Relaxed structures from a DFT study of a regular Al-O bond near the interface of Al2O3 on Al0.25Ga0.75N(0001)

They can include metastable forms and reference structures, such as a clean host or a free molecule. Learned potentials proposed many of the starting structures, and made any amorphous part.

A reaction's end (Al71Ga56H6N75O80), relaxed in HSE06:
288
Lattice="11.4785 0 0 -0.4415 11.47 0 -0.3357 -0.4538 23.5157" pbc="T T T"
N 3.485 0.892 0.02
N 5.575 3.181 0.033
N 2.518 4.002 0.104
N 10.952 4.793 0.14
N 7.841 5.496 0.063
N 0.795 10.098 0.063
N 0.353 1.685 0.2
N 8.719 2.404 0.156
N 4.713 6.295 0.186
N 6.921 8.601 0.188
N 6.532 0.168 0.317
N 1.734 7.083 0.272
N 10.043 7.846 0.317
N 3.945 9.339 0.251
N 9.111 10.932 0.315
Al 5.17 1.46 0.728
Ga 2.178 2.184 0.726
Ga 7.342 3.72 0.692
Ga 10.473 3 0.764
Ga 4.314 4.468 0.75
Ga 1.229 5.259 0.814
Ga 9.568 6.007 0.816
Ga 6.534 6.769 0.775
Al 3.488 7.576 0.837
Ga 0.357 8.353 0.849
Ga 2.563 10.627 0.761
Ga 10.951 11.342 0.807
Al 8.279 0.72 0.882
Ga 8.669 9.099 0.892
Al 5.663 9.839 0.863
N 5.172 1.383 2.668
N 2.152 2.162 2.696
N 10.514 2.961 2.706
N 7.396 3.717 2.681
N 4.316 4.481 2.709
N 6.524 6.784 2.727
N 3.4 7.547 2.722
N 5.664 9.878 2.743
N 2.551 10.657 2.715
N 10.949 11.36 2.743
N 8.244 0.672 2.757
N 1.24 5.296 2.758
N 9.611 6.004 2.762
N 0.395 8.295 2.785
N 8.731 9.078 2.806
Al 6.505 0.168 3.334
Al 3.442 0.919 3.33
Ga 5.636 3.185 3.313
Ga 2.553 3.97 3.338
Ga 4.754 6.27 3.348
Ga 3.87 9.351 3.336
Ga 0.362 1.684 3.35
Ga 8.733 2.466 3.351
Ga 10.951 4.737 3.382
Ga 7.832 5.489 3.358
Al 1.686 7.037 3.375
Ga 10.074 7.795 3.385
Ga 6.96 8.562 3.397
Ga 0.809 10.102 3.392
Ga 9.168 10.875 3.389
N 6.535 0.146 5.231
N 3.407 0.873 5.243
N 0.309 1.697 5.299
N 8.787 2.457 5.302
N 5.65 3.19 5.267
N 2.553 3.966 5.282
N 10.935 4.686 5.338
N 7.822 5.512 5.308
N 4.804 6.287 5.304
N 1.673 7.019 5.271
N 10.051 7.811 5.334
N 7.007 8.526 5.343
N 3.85 9.355 5.277
N 0.833 10.101 5.33
N 9.19 10.808 5.334
Ga 8.31 0.654 5.902
Ga 5.186 1.401 5.879
Ga 2.092 2.183 5.913
Al 10.507 2.936 5.942
Ga 7.417 3.704 5.92
Ga 4.329 4.479 5.891
Ga 1.231 5.238 5.948
Ga 9.612 6.001 5.928
Al 6.543 6.771 5.906
Ga 3.44 7.556 5.916
Al 8.75 9.056 5.928
Ga 5.643 9.824 5.891
Al 2.562 10.594 5.905
Ga -0.072 -0.109 5.962
Ga 0.361 8.309 5.95
N 8.332 0.668 7.848
N 5.179 1.389 7.825
N 10.498 2.879 7.85
N 4.286 4.45 7.834
N 6.556 6.749 7.79
N 8.778 9.059 7.821
N 5.609 9.799 7.828
N 2.591 10.55 7.794
N -0.023 -0.088 7.916
N 2.043 2.226 7.867
N 7.436 3.652 7.876
N 1.261 5.208 7.919
N 9.628 5.977 7.87
N 3.452 7.582 7.865
N 0.371 8.295 7.902
Ga 6.554 0.112 8.411
Ga 3.362 0.893 8.405
Ga 5.628 3.172 8.445
Ga 4.777 6.259 8.413
Ga 6.991 8.553 8.431
Al 0.334 1.662 8.527
Al 8.757 2.408 8.46
Al 2.575 3.948 8.47
Ga 10.924 4.685 8.503
Ga 7.855 5.468 8.481
Ga 1.702 7.027 8.519
Ga 10.084 7.758 8.512
Al 3.881 9.335 8.478
Ga 9.23 10.843 8.493
Ga 0.857 10.072 8.576
N 6.568 0.073 10.328
N 3.281 0.896 10.307
N 4.799 6.216 10.323
N 8.773 2.42 10.352
N 5.58 3.132 10.413
N 2.648 3.974 10.381
N 7.833 5.442 10.436
N 6.997 8.588 10.36
N 3.909 9.352 10.381
N 9.266 10.823 10.441
N 0.284 1.654 10.465
N 10.895 4.654 10.474
N 1.722 7.003 10.494
N 10.105 7.71 10.465
N 0.945 10.038 10.551
Ga 5.13 1.27 10.803
Ga 7.376 3.626 10.947
Ga 1.244 5.185 10.906
Ga 8.314 0.613 11.024
Ga 2.074 2.217 11.025
Al 10.456 2.893 11.035
Al 4.39 4.499 10.98
Ga 6.532 6.779 10.974
Ga 3.538 7.531 11.011
Ga 8.783 9.052 10.997
Al 5.668 9.816 10.965
Ga 0.385 8.248 11.148
Ga -0.006 -0.21 11.178
Ga 9.566 5.954 11.168
Al 2.734 10.657 11.193
O 4.562 0.172 12.255
H 8.294 0.641 12.57
O 4.792 4.797 12.697
O 1.082 5.023 12.747
O 5.582 9.621 12.706
O 7.249 3.307 12.799
O 6.672 7.149 12.761
O 3.875 7.348 12.827
O 9.093 8.916 12.831
O 1.738 2.425 12.887
O 10.349 2.987 12.88
H 4.446 1.386 12.994
O 9.121 6.071 13.043
O -0.245 10.748 13.018
O 0.27 7.896 13.091
O 2.431 10.246 13.11
O 4.358 2.333 13.311
H 2.151 9.34 13.308
Al 0.469 3.563 13.648
Al 8.199 7.594 13.565
Al 8.719 2.861 13.735
Al 5.61 3.522 13.706
Al 5.367 8.104 13.684
Al 4.453 10.631 13.664
Al 0.788 6.369 13.843
Al 3.959 5.865 13.937
Al 10.564 9.222 13.958
Al 1.496 -0.27 14.306
Al 2.851 2.51 14.348
O 8.583 1.319 14.639
O -0.314 5.198 14.745
O 2.336 6.253 14.704
O 7.008 8.493 14.748
O 5.508 0.389 14.801
Al 9.331 5.67 14.832
O 4.369 9.283 14.82
O 4.023 4.119 14.907
O 2.923 0.785 15.038
O 5.106 6.733 14.969
O 9.651 7.572 15.019
O 0.307 0.823 15.079
O 8.93 3.947 15.061
O 9.418 10.222 15.11
O 6.514 2.995 15.183
O 1.341 3.155 15.211
O 0.669 9.666 15.182
Al 10.054 0.483 15.3
Al 6.953 1.143 15.445
O 7.538 5.88 15.565
Al 7.951 9.564 15.82
Al 6.505 7.246 16.036
Al 7.435 4.188 16.211
Al 4.424 0.781 16.268
Al 2.35 6.491 16.445
O 7.235 11.039 16.4
Al 0.589 1.982 16.505
Al -0.171 5.041 16.542
Al 4.073 9.093 16.5
Al 4.333 4.068 16.641
O 2.553 8.216 16.716
O 10.27 1.433 16.754
Al 0.95 9.093 16.813
O 9.704 5.766 16.868
O 0.686 6.489 16.871
Al 9.617 7.56 16.925
O 6.075 1.341 17.041
O 3.798 2.402 17.02
O 7.964 8.226 16.998
O 5.306 7.99 17.236
O 5.914 4.552 17.315
O 10.744 8.871 17.348
O 3.921 10.704 17.262
O 0.011 3.531 17.394
O 3.188 5.253 17.379
O 8.469 3.779 17.679
Al 7.098 0.293 17.915
Al 9.478 2.401 17.944
O 1.509 1.365 17.974
O 1.538 9.826 18.388
O 8.428 1.117 18.641
Al 9.042 5.317 18.604
Al 3.261 2.275 18.734
O 9.688 7.168 18.902
Al 5.046 7.628 18.954
Al 10.257 9.27 19.025
Al 1.518 -0.044 19.097
Al 5.866 4.598 19.144
O 5.864 10.713 19.08
O 2.115 3.619 19.223
O 8.663 10.081 19.25
Al 4.043 10.601 19.184
O -0.647 10.993 19.201
Al 0.287 3.412 19.26
O 10.684 4.902 19.349
Al 2.899 5.273 19.284
O 3.719 8.765 19.282
O 3.383 0.572 19.425
O 10.516 2.151 19.378
O 4.625 5.972 19.372
O 1.654 6.604 19.383
O 4.767 3.21 19.515
Al 9.821 0.445 19.554
O 7.527 5.153 19.62
Al 1.928 8.406 19.552
Al -0.206 6.617 19.701
Al 7.084 9.638 19.732
O 6.482 8.043 19.813
O 0.1 8.464 19.981
O 1.579 -0.317 21.018
O 6.713 2.034 21.211
O 0.519 3.55 21.177
O 3.015 5.063 21.187
O 3.956 10.567 21.178
O 9.295 0.574 21.282
O 3.398 2.215 21.44
Al 5.206 2.854 21.423
O 5.777 4.687 21.394
O 10.765 6.261 21.435
O 2.035 8.615 21.362
O 8.943 3.783 21.472
Al 7.585 5.062 21.543
O 7.209 9.711 21.501
Al 3.168 0.399 21.565
O 7.995 6.864 21.618
O 4.812 7.589 21.606
O 9.998 9.213 21.616
Al 0.467 9.546 21.64
Al 2.218 3.561 21.731
Al 8.319 2.063 21.786
Al 10.591 4.455 21.772
Al 4.456 5.837 21.831
Al 6.61 8.019 21.762
Al 3.662 8.956 21.9
Al 9.61 7.469 22.009
Al 8.733 10.424 22.01
H 0.009 1.209 22.697
H 6.227 -0.31 22.809
H 1.375 6.648 22.769
